Relaxed structures: Si0.09375Ge0.90625/Zn0.375Mg0.625S0.5Se0.3125Te0.1875 on GaAs(110)

Each layer is strained to the substrate's lattice, and an alloy is one quasirandom cell.

Bulk Zn0.375Mg0.625S0.5Se0.3125Te0.1875, strained in its (110) plane (10 Mg, 8 S, 5 Se, 3 Te and 6 Zn atoms), relaxed in r2SCAN+rVV10:
32
Lattice="7.9917 0 0 0 11.302 0 0 0 8.3362" pbc="T T T"
Zn 7.943 0.168 1.067
Se 1.956 4.076 1.08
Se 6.015 4.127 1.145
Zn 3.97 5.444 1.072
Mg 0 5.748 1.102
Se 1.887 9.988 1.075
S 6.111 10.015 1.082
Mg 4.054 11.287 1.268
S 7.969 1.398 3.064
Zn 1.968 2.659 3.107
Te 4.007 7.018 3.121
S 7.972 7.086 3.138
Mg 6.162 8.677 3.125
S 4.01 1.436 3.212
Zn 6.019 2.713 3.157
Mg 1.832 8.61 3.197
S 6.106 4.043 5.091
Mg 7.933 5.651 5.095
Zn 3.998 11.283 5.054
Mg 0.002 0.152 5.202
Se 1.875 3.996 5.181
Mg 4.047 5.286 5.203
S 1.996 10.038 5.15
S 5.998 10.029 5.16
Te 3.991 1.35 7.249
Mg 6.193 2.912 7.242
Se 7.966 7.077 7.233
Mg 1.92 8.701 7.201
Zn 1.85 2.766 7.326
Te 4.018 6.983 7.324
Mg 6.072 8.776 7.291
S 0.02 1.341 7.365

A superlattice of the two layers (58 Ge, 20 Mg, 16 S, 10 Se, 6 Si, 6 Te and 12 Zn atoms), relaxed in r2SCAN:
128
Lattice="7.9917 0 0 0 11.302 0 0 0 32.5635" pbc="T T T"
Ge 6.015 4.315 0.943
Ge 6.081 10.027 0.942
Ge 1.956 4.307 0.955
Ge 1.925 10.022 0.956
Si 0.011 0.152 1.129
Ge 7.978 5.737 1.139
Ge 3.991 5.645 1.198
Ge 4.003 11.296 1.196
Ge 4 1.639 2.999
Si 7.989 1.616 2.983
Ge 1.956 3.001 3.026
Ge 6.037 3.015 3.011
Ge 0.011 7.291 3.022
Ge 3.986 7.285 3.008
Ge 1.989 8.702 3.002
Ge 6.007 8.691 2.992
Ge 7.99 0.206 4.948
Ge 3.99 0.21 4.989
Ge 1.995 4.402 5.039
Ge 5.992 4.427 5.005
Ge 0.002 5.827 4.992
Ge 3.988 5.845 4.997
Ge 1.997 10.093 5
Ge 5.987 10.092 4.999
Ge 0.022 1.608 6.984
Ge 3.965 1.637 6.977
Si 1.987 3.011 7.001
Ge 5.996 3.015 6.996
Ge 3.991 7.272 6.988
Ge 7.986 7.266 6.972
Ge 1.985 8.689 6.998
Ge 5.996 8.689 7.002
Ge 3.986 0.205 8.957
Si 7.99 0.232 8.973
Ge 1.982 4.4 8.966
Ge 5.996 4.425 8.989
Ge 3.984 5.821 8.956
Ge 7.989 5.84 8.958
Ge 1.958 10.125 8.982
Ge 6.022 10.129 8.988
Ge 3.987 1.61 10.945
Si 7.988 1.581 10.917
Ge 3.981 7.259 10.922
Ge 1.957 2.99 10.986
Ge 6.022 2.986 10.977
Ge 7.989 7.252 10.95
Ge 1.985 8.672 10.954
Ge 5.989 8.67 10.97
Ge 3.98 0.216 12.939
Ge 7.99 0.207 12.893
Ge 3.981 5.855 12.913
Ge 1.997 10.094 12.943
Ge 1.976 4.425 13.004
Ge 5.997 4.461 12.952
Ge 7.987 5.872 12.962
Ge 5.978 10.108 12.965
Ge 5.977 2.861 14.803
Ge 1.976 8.522 14.827
Si 1.993 2.879 14.859
Ge 6.008 8.553 14.869
Ge 0.022 1.518 14.955
Ge 3.949 1.514 14.995
Ge 3.995 7.133 14.994
Ge 7.984 7.131 15.054
Zn 3.994 5.532 16.776
Zn 7.917 0.057 16.853
Se 1.911 9.843 16.949
S 6.081 9.824 16.918
Se 2.041 3.98 16.992
Se 5.94 4.008 17.032
Mg 4.07 11.228 17.008
Mg 7.983 5.564 17.108
S 7.963 1.198 18.956
Zn 1.982 2.422 18.99
Zn 6.005 2.505 19.029
Te 4.012 6.839 19.023
Mg 6.145 8.492 18.991
S 4.016 1.209 19.09
S 7.969 6.924 19.121
Mg 1.846 8.42 19.074
Zn 4.013 11.075 20.933
Se 1.865 3.811 21.032
S 6.104 3.859 20.955
Mg 7.923 5.47 21.037
S 6.018 9.843 21.023
S 1.996 9.853 21.02
Mg 4.038 5.081 21.069
Mg 0.011 11.279 21.08
Te 4.002 1.177 23.108
Mg 6.201 2.737 23.11
Mg 1.928 8.501 23.053
Mg 6.075 8.572 23.129
S 0.024 1.166 23.234
Zn 1.856 2.585 23.18
Te 4.022 6.787 23.184
Se 7.974 6.891 23.152
S 6.11 9.819 25.24
Se 1.967 3.903 25.263
Se 6.026 3.961 25.333
Zn 3.979 5.277 25.286
Mg 0.017 5.569 25.342
Se 1.905 9.793 25.252
Zn 7.952 11.263 25.252
Mg 4.064 11.101 25.441
S 7.975 1.2 27.243
Zn 1.971 2.457 27.258
Zn 6.024 2.508 27.306
Mg 6.157 8.489 27.272
S 4.014 1.24 27.391
Te 4.012 6.823 27.365
S 7.972 6.91 27.371
Mg 1.841 8.421 27.367
S 6.106 3.821 29.239
Se 1.855 3.77 29.327
Mg 7.929 5.426 29.286
S 1.994 9.882 29.289
S 6.026 9.899 29.259
Zn 4.003 11.105 29.252
Mg 0.029 0.011 29.41
Mg 4.03 5.018 29.397
Mg 6.102 8.609 31.339
Te 3.975 1.276 31.431
Mg 6.238 2.803 31.439
Te 4.001 6.869 31.421
Se 7.985 6.88 31.42
Mg 1.89 8.594 31.363
Zn 1.862 2.81 31.634
S 0.083 1.208 31.655
